Relaxed crystal structures

Na2SnS3 (Cc), relaxed in r2SCAN:
{"group": "Cc", "cell": {"a": 6.877, "b": 14.273, "c": 6.561, "beta": 92.88}, "sites": [["Sn", "4a", 0, 0.0827, 0], ["Na", "4a", 0.0318, 0.4038, 1.0311], ["Na", "4a", 1.0312, 0.7574, 1.0025], ["S", "4a", 0.1362, 0.0611, 0.3532], ["S", "4a", 0.1452, 0.224, 0.9028], ["S", "4a", 0.6614, 0.0809, 0.9499]]}

Na2SnSeS2 (Cc), relaxed in r2SCAN:
{"group": "Cc", "cell": {"a": 6.547, "b": 15.896, "c": 5.983, "beta": 90.74}, "sites": [["Sn", "4a", 0, 0.0885, 0], ["Na", "4a", 0.0863, 0.4103, 0.9586], ["Na", "4a", 0.0661, 0.7497, 0.9545], ["Se", "4a", 0.126, 0.0632, 0.4064], ["S", "4a", 0.1325, 0.224, 0.928], ["S", "4a", 0.6429, 0.0835, 0.9564]]}

Na4Sn3S8 (P-4), relaxed in r2SCAN:
{"group": "P-4", "cell": {"a": 6.311, "c": 10.505}, "sites": [["Sn", "1a", 0, 0, 0], ["Sn", "2g", 0, 0.5, 0.2369], ["Na", "2g", 0, 0.5, 0.7847], ["Na", "1b", 0, 0, 0.5], ["Na", "1d", 0.5, 0.5, 0.5], ["S", "4h", 0.2161, 0.2756, 0.0936], ["S", "4h", 0.231, 0.7251, 0.3475]]}

Na2SnS3 (P21), relaxed in r2SCAN:
{"group": "P2_1", "cell": {"a": 6.857, "b": 4.305, "c": 9.607, "beta": 94.97}, "sites": [["Sn", "2a", 0.0585, 0, 0.1763], ["Na", "2a", 0.45, 0.8566, 0.8308], ["Na", "2a", 0.751, 0.8502, 0.5059], ["S", "2a", 0.2074, 0.2752, 0.9825], ["S", "2a", 0.8924, 0.3057, 0.3324], ["S", "2a", 0.359, 0.8435, 0.3]]}

Na2CaSnS4 (I-42m), relaxed in r2SCAN:
{"group": "I-42m", "cell": {"a": 7.162, "c": 6.999}, "sites": [["Sn", "2a", 0, 0, 0], ["Ca", "2b", 0, 0, 0.5], ["Na", "4c", 0, 0.5, 0], ["S", "8i", 0.1912, 0.1912, 0.2031]]}

Na2SnS3 (Cc), relaxed in r2SCAN:
{"group": "Cc", "cell": {"a": 6.914, "b": 13.286, "c": 6.584, "beta": 76.68}, "sites": [["Sn", "4a", 0, 0.0813, 0], ["Na", "4a", 1.0131, 0.3993, 0.0626], ["Na", "4a", 0.9317, 0.7512, 0.1092], ["S", "4a", 0.1197, 0.079, 0.3272], ["S", "4a", 0.2012, 0.2164, 0.8382], ["S", "4a", 0.6797, 0.0914, 0.9347]]}

Na2BeSnS4 (I-4), relaxed in r2SCAN:
{"group": "I-4", "cell": {"a": 6.304, "c": 9.051}, "sites": [["Na", "2a", 0, 0, 0], ["Na", "2c", 0, 0.5, 0.25], ["Be", "2b", 0, 0, 0.5], ["Sn", "2d", 0, 0.5, 0.75], ["S", "8g", 0.1847, 0.2322, 0.6108]]}

Na2SnS3 (Cc), relaxed in r2SCAN:
{"group": "Cc", "cell": {"a": 6.995, "b": 16.067, "c": 5.737, "beta": 69.36}, "sites": [["Sn", "4a", 0.091, 0.0808, 0.812], ["Na", "4a", 0.5026, 0.0832, 0.1008], ["Na", "4a", 0.7542, 0.2148, 0.3893], ["S", "4a", 0.0233, 0.066, 0.2656], ["S", "4a", 0.4479, 0.0977, 0.6299], ["S", "4a", 0.8648, 0.1926, 0.8535]]}

Na2SnS3 (Cc), relaxed in r2SCAN:
{"group": "Cc", "cell": {"a": 6.507, "b": 15.573, "c": 5.888, "beta": 90.52}, "sites": [["Sn", "4a", 0, 0.0843, 0], ["Na", "4a", 0.0638, 0.4087, 0.9558], ["Na", "4a", 0.0761, 0.7546, 0.9489], ["S", "4a", 0.1215, 0.0604, 0.3925], ["S", "4a", 0.1399, 0.2213, 0.9272], ["S", "4a", 0.6413, 0.0837, 0.9568]]}

Na2SnS3 (C2/m), relaxed in PBEsol:
{"group": "C2/m", "cell": {"a": 6.635, "b": 11.507, "c": 6.992, "beta": 108.61}, "sites": [["Sn", "4g", 0, 0.168, 0], ["Na", "2b", 0, 0.5, 0], ["Na", "2c", 0, 0, 0.5], ["Na", "4h", 0, 0.6583, 0.5], ["S", "4i", 0.2113, 0, 0.2201], ["S", "8j", 0.257, 0.3183, 0.2216]]}

Na2SnS3 (Cc), relaxed in PBEsol:
{"group": "Cc", "cell": {"a": 6.408, "b": 15.757, "c": 5.754, "beta": 90.09}, "sites": [["Sn", "4a", 0, 0.0842, 0], ["Na", "4a", 0.0659, 0.4103, 0.9603], ["Na", "4a", 0.0869, 0.7539, 0.9458], ["S", "4a", 0.1176, 0.0609, 0.4044], ["S", "4a", 0.1422, 0.2204, 0.9313], ["S", "4a", 0.6347, 0.0844, 0.96]]}
